Relaxed structures from a DFT study of these cases:
- an O vacancy near the interface of amorphous Al2O3 on amorphous In3GaZn2O8
- an O vacancy with added 2 H near the interface of amorphous Al2O3 on amorphous In3GaZn2O8

They can include metastable forms and reference structures, such as a clean host or a free molecule. Learned potentials proposed many of the starting structures, and made any amorphous part.

A periodic cell (Al52Ga10H2In30O157Zn20, charge +2), relaxed in r2SCAN:
271
Lattice="11 0 0 0 11 0 0 0 26.1985" pbc="T T T"
O 0.357 10.117 0.204
In 8.291 3.495 0.321
O 7.531 9.446 0.26
In 2.53 3.765 0.594
O 5.57 7.109 0.602
Zn 6.891 0.201 0.826
Zn 3.553 0.379 0.77
Ga 5.735 5.224 1.044
O 9.257 5.176 0.984
In 3.504 7.459 1.102
In 9.402 9.156 1.101
O 5.961 3.18 1.158
O 1.358 7.767 1.19
O 3.851 5.216 1.41
In 0.11 6.066 1.423
Zn 0.045 2.512 1.572
O 9.183 2.262 1.711
O 3.285 9.704 1.732
O 3.294 2.08 1.904
Zn 1.345 9.747 1.946
O 1.038 4.037 2.286
O 9.445 7.512 2.419
O 5.843 0.124 2.466
O 0.859 0.848 2.53
O 8.848 10.565 2.576
Zn 8.46 5.748 2.659
In 5.317 2.139 2.808
O 6.534 5.621 2.758
O 4.003 7.283 3.172
Ga 2.327 1.584 3.438
Zn 4.1 5.197 3.384
Ga 10.335 0.17 3.469
Zn 8.876 2.8 3.507
In 4.317 9.523 3.543
O 0.234 9.498 3.62
O 0.585 6.568 3.656
O 7.173 2.02 3.929
O 9.452 4.568 4.021
Ga 10.197 7.785 4.113
In 7.279 10.744 4.142
O 4.695 3.556 4.233
O 6.164 8.973 4.242
O 3.564 0.444 4.263
In 0.644 4.488 4.337
Zn 2.352 7.169 4.265
In 6.376 6.921 4.522
O 10.065 1.569 4.599
O 2.656 5.337 4.828
O 1.771 2.613 4.868
O 8.52 7.181 5.011
O 2.99 8.762 5.201
Zn 1.205 9.509 5.33
In 6.369 2.926 5.621
O 8.847 10.226 5.57
O 6.836 5.04 5.684
O 10.836 8.172 5.909
Zn 4.331 0.561 6.025
O 6.373 0.559 5.984
In 8.95 5.109 6.034
In 3.225 3.865 6.072
O 5.235 7.054 6.322
In 9.167 1.116 6.437
O 0.094 4.862 6.382
Zn 1.229 1.561 6.458
O 4.59 2.417 6.646
O 8.221 3.046 6.746
In 8.819 8.473 6.779
O 1.377 10.659 6.817
Zn 0.4 6.643 7.043
In 3.916 8.368 7.114
Zn 5.866 5.543 7.306
O 10.719 1.686 7.643
O 2.161 2.882 7.64
O 9.373 6.561 7.639
O 4.317 10.407 7.636
O 1.8 7.857 7.878
In 6.426 10.863 8.006
O 4.213 4.773 8.098
O 7.231 8.874 8.076
Ga 0.983 9.579 8.21
O 8.328 0.685 8.342
In 4.016 2.647 8.7
In 7.793 2.874 8.825
In 0.43 3.134 8.878
O 6.899 4.901 8.916
O 10.235 9.377 8.915
O 5.965 1.818 8.955
Zn 8.659 5.762 9.219
O 4.394 8.177 9.286
O 9.564 4.009 9.598
Zn 2.39 7.627 9.774
O 1.838 9.811 9.852
In 3.963 10.247 9.886
In 9.408 0.191 10
In 4.931 5.256 10.029
In 6.622 8.324 9.992
O 3.256 1.226 10.052
O 6.064 10.36 10.247
O 1.845 3.724 10.289
Ga 10.223 8.212 10.415
O 10.849 1.572 10.514
O 8.587 7.32 10.461
O 0.61 7.049 10.597
Zn 1.483 0.58 10.672
O 8.09 1.797 10.85
O 4.685 3.342 10.773
Zn 6.073 1.695 10.943
O 3.273 6.363 10.996
O 6.096 6.559 11.143
Ga 3.052 2.794 11.536
In 1.458 5.339 11.541
In 9.467 3.158 11.608
O 9.959 9.63 11.677
Zn 7.906 6.405 12.12
O 3.722 9.566 12.062
In 4.545 7.562 12.218
O 2.137 1.372 12.359
O 10.904 4.312 12.542
O 8.011 4.513 12.533
O 6.289 8.664 12.619
O 5.414 1.322 12.706
H 9.838 0.601 12.802
O 2.792 4.185 12.769
Zn 5.534 10.44 12.818
O 10.069 1.368 13.35
Ga 9.952 8.857 13.388
O 8.683 7.506 13.568
In 2.419 9.289 13.63
Ga 1.004 1.363 13.734
O 0.626 8.118 13.796
O 3.461 7.319 13.973
H 5.299 3.774 14.118
Zn 3.381 5.227 14.144
Ga 5.803 2.266 14.221
Al 7.955 4.243 14.254
Al 0.136 4.251 14.274
O 7.666 2.523 14.554
In 7.097 8.514 14.567
O 1.272 10.777 14.551
O 6.354 10.444 14.68
O 0.824 2.759 14.835
O 1.301 5.434 14.778
O 9.411 9.903 14.866
O 9.555 4.66 14.962
Al 0.781 7.059 15.22
In 9.045 1.063 15.348
O 7.229 5.546 15.292
O 3.111 9.332 15.637
O 5.196 1.595 15.894
O 3.993 5.72 15.912
O 5.614 7.608 15.901
Al 8.889 6.026 16.019
O 10.204 7.23 15.981
Al 3.685 7.623 15.958
Al 6.064 0.068 16.278
Al 1.838 10.418 16.285
O 2.856 3.472 16.412
Al 5.73 5.767 16.377
Al 9.727 8.936 16.385
O 1.978 7.05 16.468
Al 2.221 5.161 16.641
O 8.048 8.321 16.6
Al 1.186 2.592 16.658
O 7.751 0.335 16.839
O 10.294 2.017 16.756
O 1.998 1.046 16.864
O 0.282 9.657 16.946
Al 4.411 2.838 16.969
O 0.494 4.263 17.141
O 5.676 4.109 17.185
O 5.459 9.811 17.356
Al 9.728 3.535 17.521
O 8.796 5.079 17.498
Al 6.474 8.217 17.485
O 7.973 2.81 17.898
O 6.573 6.346 17.939
O 3.954 7.726 17.904
Al 7.191 4.382 18.129
O 2.581 10.166 18.183
Al 7.851 1.158 18.416
O 4.15 1.933 18.446
O 2.474 5.277 18.411
Al 4.109 9.385 18.406
Al 2.48 1.045 18.728
Al 0.813 9.562 18.694
O 1.353 2.515 18.753
Al 2.692 6.933 18.894
Al 1.071 4.348 19.1
O 6.408 0.525 19.211
O 1.301 7.952 19.193
O 6.781 8.512 19.23
O 10.113 3.437 19.296
O 10.115 9.05 19.268
O 9.291 0.811 19.39
O 10.974 5.7 19.507
O 0.787 0.168 19.55
Al 10.835 1.798 19.57
Al 7.166 6.776 19.685
O 7.447 4.713 19.876
Al 10.629 7.397 19.94
Al 5.005 1.485 19.976
O 8.871 6.786 20.047
Al 9.373 5.012 20.054
O 4.506 9.34 20.173
Al 6.345 9.938 20.346
Al 9.439 10.287 20.298
O 3.303 0.816 20.415
O 3.41 6.755 20.508
O 5.851 2.803 20.934
O 1.83 4.252 20.86
O 5.891 6.367 20.861
O 7.939 10.161 21.114
O 0.42 1.87 21.28
Al 6.062 4.617 21.31
Al 4.785 7.726 21.301
O 5.514 0.328 21.437
Al 0.93 0.161 21.488
Al 3.747 10.421 21.539
Al 2.914 5.466 21.591
O 2.03 9.782 21.555
O 0.094 7.406 21.656
O 9.727 4.663 21.754
O 10.39 10.368 21.753
O 6.146 8.736 21.967
Al 1.366 3.064 22.086
O 4.326 4.547 22.18
Al 6.404 1.672 22.271
Al 1.665 8.126 22.401
Al 0.116 5.743 22.576
O 3.606 8.273 22.578
O 8.098 2.132 22.679
Al 7.538 9.476 22.694
O 7.12 4.761 22.812
O 1.899 6.293 22.762
Al 8.676 3.858 22.919
O 2.76 2.372 22.975
O 0.673 4.049 23.306
O 3.923 10.867 23.349
O 0.979 0.398 23.446
Al 4.108 3.387 23.509
O 8.98 8.841 23.502
Al 10.446 9.966 23.461
O 7.011 10.974 23.644
O 5.548 2.351 23.684
Al 2.609 0.858 23.902
O 0.734 8.776 23.883
O 10.114 5.918 24.021
O 4.999 6.4 24.04
Al 8.345 1.232 24.24
Al 6.537 5.707 24.224
Al 4.116 7.856 24.206
Al 5.358 10.738 24.391
Al 9.29 7.351 24.499
O 9.782 0.275 24.578
O 9.26 3.454 24.554
O 7.567 7.046 24.835
O 5.368 9.031 24.819
Al 10.951 4.088 24.903
O 3.985 3.388 25.285
Al 0.458 0.7 25.369
O 2.804 8.029 25.354
O 2.282 0.746 25.584
Al 5.653 2.577 25.602
O 6.558 4.547 25.561
O 7.417 1.739 25.663
Al 1.013 8.429 25.652
O 5.145 0.736 25.846
O 0.347 2.452 25.81
Al 6.549 8.155 25.819
O 10.248 7.823 25.89
O 1.033 5.029 25.972

A periodic cell (Al52Ga10H2In30O157Zn20), relaxed in r2SCAN:
271
Lattice="11 0 0 0 11 0 0 0 26.1985" pbc="T T T"
O 7.545 9.485 0.237
O 0.34 10.072 0.196
In 8.215 3.529 0.436
In 2.554 3.761 0.649
O 5.532 7.166 0.593
Zn 6.963 0.254 0.827
Zn 3.599 0.356 0.776
O 9.224 5.197 0.995
Ga 5.727 5.282 1.045
In 3.462 7.468 1.097
O 1.312 7.734 1.148
In 9.396 9.114 1.098
O 5.974 3.193 1.152
O 3.853 5.233 1.407
In 0.098 6.021 1.445
Zn 0.048 2.437 1.637
O 9.18 2.254 1.725
O 3.271 9.686 1.724
O 3.292 2.056 1.895
Zn 1.336 9.722 1.958
O 1.03 4.005 2.271
O 5.861 0.134 2.42
O 9.45 7.496 2.415
O 0.861 0.8 2.561
O 8.86 10.544 2.568
O 6.527 5.645 2.743
Zn 8.46 5.743 2.713
In 5.324 2.133 2.814
O 3.949 7.28 3.151
Zn 4.144 5.226 3.412
Ga 10.326 0.108 3.531
Ga 2.345 1.547 3.453
Zn 8.887 2.752 3.557
O 0.578 6.527 3.627
O 0.24 9.449 3.622
In 4.304 9.483 3.553
O 7.166 1.999 3.937
O 9.453 4.538 4.021
Ga 10.196 7.747 4.133
O 3.611 0.428 4.247
O 4.711 3.56 4.217
O 6.178 8.949 4.181
In 7.279 10.727 4.154
In 0.653 4.457 4.345
Zn 2.331 7.15 4.296
O 10.052 1.525 4.628
In 6.425 6.92 4.577
O 2.655 5.317 4.812
O 1.786 2.595 4.858
O 8.546 7.155 5.026
O 2.996 8.748 5.2
Zn 1.206 9.478 5.35
In 6.358 2.904 5.642
O 8.868 10.185 5.575
O 6.845 5.02 5.69
O 10.868 8.113 5.902
Zn 4.34 0.524 6.042
O 6.393 0.528 6.006
In 3.214 3.89 6.119
In 8.958 5.056 6.062
O 5.206 7.017 6.307
O 0.106 4.828 6.373
In 9.139 1.06 6.499
Zn 1.238 1.544 6.455
O 4.561 2.389 6.623
O 8.199 3.006 6.769
O 1.375 10.637 6.823
In 8.884 8.464 6.877
Zn 0.407 6.595 7.084
In 3.905 8.337 7.141
Zn 5.868 5.534 7.322
O 10.717 1.713 7.582
O 2.138 2.876 7.653
O 9.37 6.492 7.651
O 4.318 10.387 7.659
O 1.816 7.81 7.866
In 6.431 10.84 8.049
O 4.189 4.74 8.074
O 7.189 8.845 8.074
Ga 0.94 9.522 8.19
O 8.335 0.676 8.462
In 3.98 2.599 8.689
O 10.191 9.2 8.774
In 7.77 2.844 8.868
In 0.374 3.104 8.889
O 6.852 4.87 8.932
O 5.921 1.779 8.961
Zn 8.627 5.71 9.237
O 4.368 8.141 9.297
O 9.522 3.972 9.639
Zn 2.347 7.588 9.788
O 1.779 9.763 9.841
In 3.905 10.225 9.894
In 4.878 5.239 10.029
In 6.564 8.273 9.997
O 3.145 1.207 10.059
In 9.157 0.145 10.307
O 1.744 3.691 10.335
Ga 10.188 8.131 10.333
O 6.018 10.328 10.354
O 10.718 1.541 10.519
O 8.535 7.262 10.459
Zn 1.33 0.499 10.647
O 0.579 6.973 10.568
O 4.595 3.311 10.762
Zn 5.972 1.807 10.962
O 7.952 1.868 10.997
O 3.236 6.328 11.025
O 6.033 6.502 11.206
Ga 2.931 2.688 11.494
In 1.452 5.32 11.606
O 9.941 9.509 11.638
In 9.523 3.109 11.657
O 3.714 9.549 12.033
Zn 7.857 6.391 12.116
In 4.479 7.501 12.298
O 1.984 1.271 12.354
O 10.865 4.385 12.625
O 8.018 4.508 12.584
O 6.27 8.599 12.641
Zn 5.574 10.395 12.619
O 5.268 1.283 12.71
O 2.772 4.06 12.773
Ga 9.948 8.786 13.349
O 9.892 1.546 13.472
H 7.87 2.14 13.59
O 8.677 7.428 13.628
In 2.41 9.429 13.622
Ga 0.762 1.37 13.664
O 0.648 8.148 13.763
O 3.371 7.502 14.023
Ga 5.558 2.176 14.227
H 5.087 3.701 14.243
Al 0.116 4.231 14.341
Al 7.983 4.327 14.288
O 7.509 2.529 14.412
Zn 3.401 4.522 14.415
In 7.11 8.541 14.535
O 6.405 10.49 14.64
O 1.175 10.838 14.603
O 0.919 2.767 14.837
O 1.327 5.399 14.819
O 9.405 9.779 14.898
O 9.536 4.588 15.118
Al 0.875 7.066 15.136
In 9.283 0.891 15.374
O 7.209 5.522 15.355
O 3.129 9.438 15.677
O 3.993 5.743 15.85
O 5.635 7.629 15.894
Al 3.678 7.671 15.859
O 5.205 1.58 15.961
O 10.316 7.188 15.969
Al 8.848 6.169 16.096
Al 6.136 0.062 16.255
O 2.927 3.524 16.337
Al 1.833 10.481 16.282
Al 5.693 5.792 16.382
Al 9.807 8.85 16.393
O 1.999 7.102 16.462
Al 1.215 2.604 16.636
Al 2.203 5.238 16.628
O 8.135 8.102 16.619
O 7.827 0.353 16.808
O 10.365 2.025 16.797
O 2.066 1.093 16.895
Al 4.436 2.854 17.019
O 0.29 9.702 16.969
O 0.546 4.282 17.125
O 5.671 4.129 17.195
O 5.53 9.815 17.341
Al 9.754 3.603 17.433
Al 6.494 8.19 17.476
O 8.823 5.164 17.564
O 7.992 2.866 17.797
O 3.982 7.746 17.887
O 6.544 6.344 17.957
Al 7.203 4.431 18.115
O 2.604 10.208 18.225
Al 7.88 1.221 18.37
O 2.501 5.302 18.396
Al 4.133 9.409 18.353
O 4.156 2 18.5
Al 0.846 9.599 18.705
Al 2.5 1.081 18.759
O 1.393 2.561 18.766
Al 2.715 6.967 18.875
Al 1.087 4.38 19.086
O 6.427 0.592 19.157
O 10.128 3.473 19.222
O 1.319 7.981 19.184
O 6.806 8.527 19.213
O 10.133 9.084 19.261
O 9.3 0.861 19.366
O 0.79 0.214 19.541
Al 10.845 1.847 19.535
O 10.995 5.743 19.451
Al 7.172 6.793 19.695
O 7.45 4.734 19.868
Al 10.638 7.426 19.916
Al 5.038 1.534 20.009
Al 9.388 5.034 19.968
O 8.883 6.809 20.026
O 4.519 9.374 20.137
Al 6.351 9.978 20.302
Al 9.449 10.335 20.271
O 3.301 0.87 20.445
O 3.408 6.783 20.507
O 1.814 4.303 20.875
O 5.895 6.391 20.867
O 5.888 2.828 20.976
O 7.942 10.206 21.07
O 0.418 1.913 21.26
Al 6.09 4.635 21.329
Al 4.79 7.76 21.29
O 5.539 0.362 21.391
Al 0.939 0.203 21.48
O 2.031 9.808 21.524
Al 3.757 10.454 21.511
O 9.796 4.653 21.645
Al 2.909 5.506 21.606
O 0.091 7.441 21.631
O 10.39 10.415 21.733
O 6.145 8.78 21.943
Al 1.338 3.108 22.09
O 4.323 4.579 22.182
Al 6.484 1.668 22.329
Al 1.652 8.163 22.383
Al 0.066 5.77 22.537
O 3.595 8.299 22.563
O 8.143 2.295 22.696
Al 7.51 9.579 22.668
O 7.141 4.862 22.828
O 1.855 6.313 22.77
O 2.733 2.433 23.001
Al 8.774 4.103 22.984
O 0.605 4.062 23.332
O 3.941 10.916 23.304
O 1.002 0.429 23.413
Al 10.411 10.007 23.436
Al 4.111 3.42 23.514
O 8.938 8.911 23.475
O 6.971 0.085 23.553
O 5.552 2.4 23.686
O 9.778 5.896 23.784
Al 2.625 0.884 23.885
O 0.705 8.812 23.853
O 4.95 6.432 24.034
Al 6.499 5.769 24.234
Al 4.099 7.906 24.202
Al 8.554 1.558 24.284
Al 9.198 7.389 24.432
Al 5.372 10.801 24.363
O 9.815 0.339 24.562
O 9.31 3.365 24.601
O 7.498 7.125 24.833
O 5.346 9.092 24.804
Al 0.038 3.864 24.974
O 3.975 3.401 25.293
O 2.771 8.044 25.329
Al 0.507 0.614 25.378
O 2.322 0.641 25.558
Al 5.653 2.591 25.595
O 6.55 4.608 25.567
Al 0.977 8.41 25.624
O 7.438 1.792 25.654
O 5.157 0.773 25.827
O 10.218 7.788 25.8
Al 6.512 8.227 25.832
O 0.416 2.339 25.861
O 0.996 4.968 25.962

A periodic cell (Al52Ga10H2In30O157Zn20), relaxed in r2SCAN:
271
Lattice="11 0 0 0 11 0 0 0 26.1985" pbc="T T T"
O 7.538 9.473 0.248
O 0.339 10.071 0.208
In 8.238 3.521 0.397
In 2.551 3.752 0.639
O 5.543 7.16 0.621
Zn 6.936 0.237 0.818
Zn 3.595 0.345 0.778
O 9.222 5.188 1.01
Ga 5.729 5.271 1.047
In 3.47 7.46 1.105
In 9.395 9.114 1.087
O 5.971 3.195 1.152
O 1.319 7.733 1.161
O 3.85 5.223 1.416
In 0.088 6.032 1.427
Zn 0.046 2.433 1.625
O 9.179 2.249 1.714
O 3.272 9.679 1.74
O 3.289 2.048 1.908
Zn 1.336 9.721 1.959
O 1.035 3.991 2.276
O 5.847 0.12 2.431
O 9.444 7.497 2.414
O 0.862 0.8 2.56
O 8.851 10.533 2.567
Zn 8.452 5.737 2.716
In 5.327 2.128 2.798
O 6.52 5.638 2.757
O 3.941 7.27 3.169
Zn 4.123 5.196 3.416
Ga 10.324 0.105 3.507
Ga 2.335 1.556 3.466
Zn 8.87 2.749 3.535
O 0.571 6.524 3.625
O 0.24 9.45 3.63
In 4.285 9.472 3.571
O 7.162 1.985 3.934
O 9.441 4.525 4.02
Ga 10.189 7.745 4.126
In 7.264 10.715 4.147
O 4.706 3.535 4.207
O 6.154 8.937 4.206
O 3.557 0.396 4.266
In 0.647 4.45 4.328
Zn 2.317 7.135 4.296
O 10.049 1.52 4.6
In 6.406 6.902 4.575
O 2.657 5.303 4.827
O 1.772 2.592 4.882
O 8.532 7.147 5.016
O 2.953 8.735 5.218
Zn 1.178 9.494 5.373
In 6.324 2.895 5.628
O 8.85 10.178 5.56
O 6.843 5.013 5.681
O 10.841 8.114 5.904
Zn 4.303 0.531 6.044
O 6.343 0.511 5.976
In 8.954 5.025 6.064
In 3.161 3.902 6.184
O 0.107 4.857 6.327
O 5.163 6.969 6.288
In 9.162 1.059 6.463
Zn 1.196 1.585 6.506
O 4.53 2.398 6.622
O 8.157 2.973 6.731
In 8.868 8.435 6.848
O 1.222 10.661 6.854
Zn 0.39 6.591 7.08
In 3.886 8.304 7.133
Zn 5.86 5.503 7.321
O 10.643 1.919 7.541
O 4.282 10.355 7.62
O 2.132 2.849 7.715
O 9.362 6.462 7.653
O 1.782 7.79 7.878
O 7.169 8.783 8.007
In 6.409 10.796 8.001
O 4.171 4.739 8.079
Ga 0.944 9.498 8.223
O 8.346 0.575 8.362
In 3.995 2.576 8.714
In 7.787 2.791 8.835
O 10.182 9.208 8.811
O 5.943 1.749 8.915
O 6.85 4.813 8.888
In 0.393 3.056 9.053
Zn 8.628 5.635 9.248
O 4.335 8.098 9.238
O 9.469 3.884 9.668
Zn 2.345 7.536 9.827
In 6.573 8.239 9.945
O 1.797 9.715 9.856
In 3.935 10.15 9.912
O 3.234 1.135 10.046
In 4.843 5.223 10.046
In 9.274 0.067 10.133
O 6.062 10.277 10.192
Ga 10.191 8.073 10.35
O 10.803 1.418 10.428
O 1.837 3.742 10.367
O 8.548 7.221 10.415
O 0.581 6.942 10.604
Zn 1.446 0.477 10.677
O 4.644 3.277 10.745
O 7.974 1.684 10.849
Zn 5.984 1.665 10.926
O 6.073 6.538 11.043
O 3.249 6.321 11.07
O 9.845 9.531 11.532
Ga 2.988 2.737 11.556
In 9.339 2.931 11.755
In 1.458 5.327 11.804
O 3.767 9.529 12.031
Zn 7.844 6.364 12.105
O 2.055 1.293 12.342
O 10.853 4.062 12.433
In 4.558 7.384 12.416
O 7.958 4.484 12.58
O 6.287 8.6 12.609
O 5.377 1.256 12.707
Zn 5.526 10.362 12.769
O 2.847 4.039 12.859
Ga 9.897 8.937 13.302
O 9.97 1.461 13.355
H 5.263 5.825 13.366
O 8.691 7.51 13.509
Ga 0.809 1.451 13.646
In 2.454 9.513 13.631
O 0.611 8.41 13.713
Zn 4.025 4.912 13.989
O 1.018 5.695 14
O 3.283 7.583 14.034
Ga 5.806 2.134 14.239
Al 0.066 4.269 14.151
H 5.223 3.623 14.257
Al 7.935 4.254 14.3
In 7.118 8.498 14.535
O 7.598 2.544 14.591
O 1.283 10.952 14.597
O 6.341 10.428 14.671
O 0.933 2.889 14.772
O 9.354 9.899 14.829
Al 0.83 7.122 14.923
O 9.548 4.627 15.012
In 9.09 1.084 15.233
O 7.261 5.579 15.336
O 3.07 9.418 15.747
O 4.032 5.731 15.845
O 10.284 7.264 15.839
O 5.213 1.548 15.945
O 5.62 7.648 15.903
Al 3.615 7.65 15.858
Al 8.936 6.107 16.006
Al 6.117 0.044 16.282
O 1.932 6.886 16.259
Al 9.784 8.933 16.294
Al 1.8 10.523 16.282
O 2.938 3.487 16.412
Al 5.741 5.819 16.362
Al 1.226 2.651 16.54
O 8.121 8.238 16.589
O 10.348 2.075 16.683
Al 2.396 5.174 16.679
O 7.808 0.358 16.797
O 2.006 1.122 16.924
Al 4.477 2.841 16.975
O 0.27 9.722 16.953
O 0.598 4.316 17.079
O 5.704 4.144 17.175
Al 9.778 3.597 17.418
O 5.506 9.809 17.378
O 8.858 5.164 17.513
Al 6.527 8.227 17.467
O 8.017 2.874 17.826
O 6.573 6.374 17.947
O 3.861 7.744 17.857
Al 7.232 4.44 18.09
Al 7.892 1.22 18.349
Al 4.084 9.402 18.336
O 2.581 10.247 18.255
O 2.538 5.31 18.446
O 4.183 1.997 18.477
Al 2.507 1.124 18.745
Al 0.82 9.623 18.691
O 1.397 2.579 18.837
Al 2.691 6.969 18.936
Al 1.094 4.387 19.072
O 6.446 0.595 19.168
O 10.149 3.494 19.209
O 1.304 7.998 19.165
O 6.814 8.535 19.221
O 10.131 9.098 19.286
O 9.303 0.886 19.372
O 0.01 5.755 19.458
O 0.762 0.216 19.576
Al 10.854 1.865 19.561
Al 7.181 6.8 19.682
O 7.46 4.752 19.854
Al 10.637 7.441 19.914
Al 5.047 1.543 19.985
Al 9.403 5.043 19.968
O 8.891 6.813 20.033
O 4.517 9.373 20.134
Al 6.359 9.993 20.28
Al 9.458 10.361 20.275
O 3.311 0.894 20.442
O 3.399 6.804 20.546
O 1.81 4.329 20.904
O 5.896 6.404 20.863
O 5.886 2.843 20.969
O 7.945 10.215 21.071
O 0.402 1.915 21.299
Al 6.099 4.65 21.313
Al 4.797 7.781 21.293
O 5.543 0.371 21.394
Al 0.93 0.203 21.478
Al 3.763 10.48 21.496
Al 2.913 5.516 21.639
O 0.115 7.438 21.631
O 2.042 9.825 21.552
O 9.797 4.651 21.651
O 10.382 10.42 21.754
O 6.145 8.79 21.964
Al 1.347 3.112 22.092
O 4.333 4.589 22.202
Al 6.473 1.688 22.304
Al 1.666 8.164 22.393
Al 0.081 5.767 22.538
O 3.601 8.293 22.582
O 8.137 2.282 22.689
Al 7.525 9.578 22.66
O 7.147 4.855 22.824
O 1.864 6.32 22.808
O 2.735 2.423 23.01
Al 8.772 4.069 22.97
O 0.618 4.062 23.338
O 3.951 10.918 23.308
O 0.992 0.42 23.448
Al 10.417 10.002 23.447
Al 4.113 3.413 23.514
O 8.943 8.904 23.485
O 7.002 0.085 23.577
O 5.556 2.393 23.689
O 9.812 5.897 23.802
Al 2.625 0.872 23.889
O 0.709 8.806 23.868
O 4.961 6.431 24.083
Al 6.512 5.76 24.233
Al 4.103 7.903 24.212
Al 8.499 1.484 24.264
Al 9.211 7.383 24.435
Al 5.381 10.796 24.359
O 9.802 0.322 24.581
O 9.305 3.359 24.597
O 7.513 7.111 24.846
O 5.349 9.091 24.819
Al 0.03 3.87 24.965
O 3.98 3.396 25.297
Al 0.504 0.617 25.369
O 2.781 8.047 25.35
O 2.323 0.641 25.569
Al 5.654 2.586 25.595
O 6.56 4.602 25.572
Al 0.985 8.409 25.631
O 7.429 1.782 25.661
O 5.159 0.763 25.835
O 10.225 7.777 25.817
Al 6.513 8.21 25.831
O 0.423 2.345 25.86
O 0.991 4.964 25.971
